Relaxed structures from a DFT study of the fcc Cu(111) / about 10 Å of melt-quenched Ta2N / fcc Cu(111) junction

They can include metastable forms and reference structures, such as a clean host or a free molecule. Learned potentials proposed many of the starting structures, and made any amorphous part.

One of the parted halves (Cu84N19Ta38), relaxed in r2SCAN with the first 28 atoms held:
141
Lattice="8.7588 0 0 2.1897 8.8496 0 0 0 43" pbc="T T F"
Cu 0.724 0.249 33.265
Cu 5.104 0.249 33.265
Cu 2.914 1.514 33.265
Cu 7.294 1.514 33.265
Cu 0.724 2.778 33.265
Cu 5.104 2.778 33.265
Cu 2.914 4.042 33.265
Cu 7.294 4.042 33.265
Cu 5.104 5.306 33.265
Cu 9.483 5.306 33.265
Cu 2.914 6.571 33.265
Cu 7.294 6.571 33.265
Cu 5.104 7.835 33.265
Cu 9.483 7.835 33.265
Cu 2.184 0.249 35.329
Cu 6.564 0.249 35.329
Cu 4.374 1.514 35.329
Cu 8.753 1.514 35.329
Cu 2.184 2.778 35.329
Cu 6.564 2.778 35.329
Cu 4.374 4.042 35.329
Cu 8.753 4.042 35.329
Cu 2.184 5.306 35.329
Cu 6.564 5.306 35.329
Cu 4.374 6.571 35.329
Cu 8.753 6.571 35.329
Cu 2.184 7.835 35.329
Cu 6.564 7.835 35.329
Cu 7.954 6.121 14.084
Cu 7.778 8.673 14.303
Cu 8.355 3.572 14.725
Cu 1.484 5.179 14.677
Cu 6.152 4.695 14.834
Cu 5.469 2.32 14.892
Cu 5.803 7.236 14.885
Cu 7.682 1.173 15.041
Cu 3.573 0.895 15.131
Cu 1.941 2.717 15.079
Cu 3.773 4.291 15.147
Cu 9.721 7.502 15.082
Cu 1.223 0.34 15.238
Cu 3.373 6.744 15.384
Ta 8.037 5.895 16.612
Ta 5.719 0.144 16.919
Ta 6.815 3.096 16.915
N 8.81 4.002 17.015
Ta 5.054 5.602 17.023
N 6.578 7.262 17.103
N 7.596 1.142 17.23
Ta 3.891 2.641 17.172
Ta 0.768 2.07 17.303
Ta 1.982 4.926 17.273
Ta 2.081 8.079 17.281
Ta 4.938 8.487 17.318
N 6.697 4.926 18.131
N 2.506 1.54 18.327
N 8.059 8.588 18.982
Ta 8.367 4.201 19.165
Ta 6.754 6.746 19.337
Ta 7.149 1.403 19.364
Ta 4.221 0.955 19.547
Ta 5.417 3.867 19.481
Ta 3.77 6.361 19.527
N 5.161 8.049 19.471
Ta 9.668 7.141 19.574
Ta 1.259 0.415 19.683
N 9.032 2.25 19.699
Ta 2.28 3.409 19.664
N 5.573 2.106 20.613
N 3.749 4.494 20.733
N 9.517 4.514 20.827
N 2.776 1.695 20.854
N 7.928 7.084 21.008
Ta 8.75 2.764 21.954
Ta 7.711 5.294 22.046
Ta 4.096 2.799 22.115
Ta 3.096 7.573 22.076
Ta 2.138 4.975 22.212
Ta 5.019 5.491 22.19
Ta 6.302 8.028 22.248
Ta 6.404 1.263 22.31
Ta 9.286 7.634 22.382
N 8.488 0.606 22.536
Ta 1.929 1.043 22.537
N 3.519 6.167 23.536
N 8.509 6.303 23.846
Ta 6.349 3.327 23.898
N 6.33 8.08 24.309
Ta 8.503 1.011 24.547
Ta 1.983 3.066 24.482
Ta 4.207 1.342 24.595
N 6.377 1.353 24.566
N 1.993 1.024 24.72
Ta 4.298 7.854 24.743
Ta 8.615 4.44 24.797
Ta 4.101 4.622 24.818
Ta 6.5 6.022 24.765
Ta 1.835 6.403 24.801
Ta 8.317 8.197 24.937
Cu 9.312 2.767 26.915
Cu 4.962 2.851 26.895
Cu 0.728 0.17 27.044
Cu 2.836 1.521 27.017
Cu 7.204 1.486 26.977
Cu 2.764 4.025 27.014
Cu 7.159 4.054 26.957
Cu 9.486 5.336 27.121
Cu 5.15 5.374 27.116
Cu 3.05 6.553 27.067
Cu 9.603 7.823 27.114
Cu 5.043 0.302 27.179
Cu 7.417 6.611 27.154
Cu 5.209 7.817 27.202
Cu 6.513 2.771 29.045
Cu 6.568 0.245 29.14
Cu 2.178 0.264 29.127
Cu 8.724 1.503 29.058
Cu 4.333 1.555 29.136
Cu 2.119 2.783 29.093
Cu 8.71 4.034 29.092
Cu 4.345 4.058 29.094
Cu 2.199 5.313 29.146
Cu 6.578 5.309 29.163
Cu 4.397 6.572 29.218
Cu 8.798 6.577 29.217
Cu 2.223 7.815 29.195
Cu 6.597 7.83 29.233
Cu 3.637 0.27 31.209
Cu 8.025 0.264 31.195
Cu 1.437 1.526 31.184
Cu 5.826 1.523 31.186
Cu 3.624 2.795 31.187
Cu 8.009 2.778 31.162
Cu 1.44 4.046 31.183
Cu 5.826 4.033 31.18
Cu 3.644 5.306 31.221
Cu 8.025 5.304 31.215
Cu 5.843 6.566 31.243
Cu 10.228 6.569 31.242
Cu 8.041 7.849 31.241
Cu 3.659 7.853 31.23

One of the parted halves (Cu84N19Ta38), relaxed in r2SCAN with the first 28 atoms held:
141
Lattice="8.7588 0 0 2.1897 8.8496 0 0 0 43" pbc="T T F"
Cu 2.92 0 6.5
Cu 7.299 0 6.5
Cu 0.73 1.264 6.5
Cu 5.109 1.264 6.5
Cu 2.92 2.528 6.5
Cu 7.299 2.528 6.5
Cu 5.109 3.793 6.5
Cu 9.489 3.793 6.5
Cu 2.92 5.057 6.5
Cu 7.299 5.057 6.5
Cu 5.109 6.321 6.5
Cu 9.489 6.321 6.5
Cu 2.92 7.585 6.5
Cu 7.299 7.585 6.5
Cu 1.46 0 8.564
Cu 5.839 0 8.564
Cu 3.65 1.264 8.564
Cu 8.029 1.264 8.564
Cu 1.46 2.528 8.564
Cu 5.839 2.528 8.564
Cu 3.65 3.793 8.564
Cu 8.029 3.793 8.564
Cu 1.46 5.057 8.564
Cu 5.839 5.057 8.564
Cu 3.65 6.321 8.564
Cu 8.029 6.321 8.564
Cu 5.839 7.585 8.564
Cu 10.219 7.585 8.564
Cu 4.382 0.005 10.637
Cu 2.2 1.261 10.587
Cu 6.572 1.272 10.641
Cu 4.404 2.52 10.613
Cu 8.748 2.538 10.612
Cu 2.187 3.807 10.592
Cu 6.568 3.801 10.638
Cu 4.384 5.058 10.638
Cu 8.748 5.08 10.62
Cu 2.181 6.332 10.64
Cu 6.569 6.327 10.623
Cu 4.38 7.587 10.65
Cu 8.746 7.59 10.63
Cu 10.94 8.829 10.602
Cu 0.733 1.221 12.568
Cu 2.951 2.546 12.583
Cu 9.46 3.838 12.628
Cu 2.92 0.044 12.712
Cu 7.292 2.533 12.74
Cu 5.098 3.74 12.725
Cu 7.291 5.034 12.716
Cu 2.89 5.068 12.67
Cu 5.151 6.303 12.709
Cu 9.452 6.336 12.738
Cu 2.923 7.606 12.739
Cu 7.29 7.59 12.705
Cu 9.479 8.821 12.683
Cu 5.155 1.24 12.76
Cu 1.449 2.488 14.44
Cu 8.159 1.175 14.627
Cu 3.683 6.358 14.64
Cu 5.883 7.732 14.726
Cu 3.738 1.469 14.752
Cu 3.481 3.831 14.752
Cu 5.881 4.789 14.78
Cu 7.849 6.257 14.831
Cu 8.091 3.712 14.887
Cu 1.343 5.109 14.855
Cu 10.238 7.548 14.87
Cu 8.107 8.747 14.905
Cu 1.54 0.058 14.969
Cu 6.046 2.302 15.186
N 4.355 5.134 16.182
N 4.909 8.197 16.526
Ta 1.658 2.985 16.833
Ta 5.798 6.313 17.011
Ta 7.36 0.729 17.099
Ta 4.294 0.443 17.234
Ta 4.735 3.353 17.162
Ta 2.718 5.731 17.17
Ta 8.816 6.613 17.165
Ta 7.628 3.699 17.575
N 10.591 7.738 17.58
N 8.94 1.907 17.651
N 9.693 4.683 17.933
N 3.205 2.128 17.96
N 8.197 8.399 18.147
N 7.307 5.718 18.348
Ta 3.749 8.131 18.27
N 4.958 6.567 18.897
Ta 2.648 3.847 19.219
Ta 6.757 7.621 19.446
Ta 5.807 4.789 19.645
Ta 9.763 8.187 19.648
Ta 8.95 1.894 19.698
N 7.513 3.439 19.694
Ta 6.055 1.892 19.936
Ta 8.803 5.162 19.887
Ta 3.23 1.275 19.952
Ta 3.463 6.175 20.319
N 1.819 5.143 20.836
N 8.406 6.965 20.853
Ta 3.323 8.629 21.189
N 4.56 1.561 21.444
N 4.977 5.502 21.53
Ta 7.712 8.67 21.866
Ta 1.699 3.475 22.018
Ta 7.602 3.508 21.958
Ta 4.78 3.483 22.227
Ta 10.058 6.765 22.248
Ta 6.907 6.028 22.296
Ta 7.883 0.936 22.593
Ta 2.974 0.631 22.926
Ta 4.008 6.398 23.165
N 6.451 2.466 23.532
N 3.086 2.605 23.506
N 6.808 8.635 23.776
Ta 9.067 4.977 24.197
N 7.276 6.113 24.468
Ta 8.573 7.811 24.553
Ta 2.934 8.668 24.61
Ta 4.787 1.666 24.704
Ta 1.353 2.397 24.763
Ta 3.5 4.228 24.809
Ta 6.376 4.254 24.751
Ta 5.706 7.337 25.068
N 8.336 3.42 25.209
Ta 7.408 1.63 25.536
Ta 2.146 6.418 25.57
Cu 3.065 0.761 26.469
Cu 5.479 0.154 26.824
Cu 5.243 2.923 26.875
Cu 4.544 5.382 26.889
Cu 9.163 3.988 26.979
Cu 8.56 6.453 27.035
Cu 2.735 3.217 27.05
Cu 10.078 8.398 27.1
Cu 0.813 1.361 27.157
Cu 3.754 7.718 27.156
Cu 6.861 4.726 27.51
Cu 6.185 7.148 27.551
Cu 2.13 5.595 27.885
Cu 7.405 2.24 27.973

One of the parted halves (Cu56), relaxed in r2SCAN with the first 28 atoms held:
56
Lattice="8.7588 0 0 2.1897 8.8496 0 0 0 43" pbc="T T F"
Cu 0.774 1.142 33.491
Cu 5.154 1.142 33.491
Cu 2.964 2.406 33.491
Cu 7.344 2.406 33.491
Cu 5.154 3.67 33.491
Cu 9.533 3.67 33.491
Cu 2.964 4.934 33.491
Cu 7.344 4.934 33.491
Cu 5.154 6.199 33.491
Cu 9.533 6.199 33.491
Cu 2.964 7.463 33.491
Cu 7.344 7.463 33.491
Cu 5.154 8.727 33.491
Cu 9.533 8.727 33.491
Cu 2.234 1.142 35.555
Cu 6.614 1.142 35.555
Cu 4.424 2.406 35.555
Cu 8.803 2.406 35.555
Cu 2.234 3.67 35.555
Cu 6.614 3.67 35.555
Cu 4.424 4.934 35.555
Cu 8.803 4.934 35.555
Cu 2.234 6.199 35.555
Cu 6.614 6.199 35.555
Cu 4.424 7.463 35.555
Cu 8.803 7.463 35.555
Cu 2.234 8.727 35.555
Cu 6.614 8.727 35.555
Cu 2.228 1.139 29.398
Cu 6.608 1.138 29.398
Cu 4.417 2.403 29.398
Cu 8.798 2.403 29.398
Cu 2.228 3.667 29.397
Cu 6.608 3.668 29.398
Cu 4.418 4.932 29.398
Cu 8.797 4.932 29.398
Cu 2.229 6.197 29.398
Cu 6.608 6.196 29.398
Cu 4.419 7.46 29.397
Cu 8.797 7.46 29.398
Cu 2.229 8.725 29.398
Cu 6.607 8.724 29.397
Cu 3.689 1.141 31.437
Cu 8.068 1.142 31.437
Cu 1.5 2.406 31.437
Cu 5.878 2.406 31.438
Cu 3.688 3.671 31.437
Cu 8.068 3.67 31.437
Cu 1.499 4.934 31.438
Cu 5.878 4.934 31.438
Cu 3.689 6.199 31.438
Cu 8.068 6.199 31.438
Cu 5.879 7.463 31.437
Cu 10.258 7.463 31.437
Cu 3.689 8.727 31.437
Cu 8.068 8.727 31.438
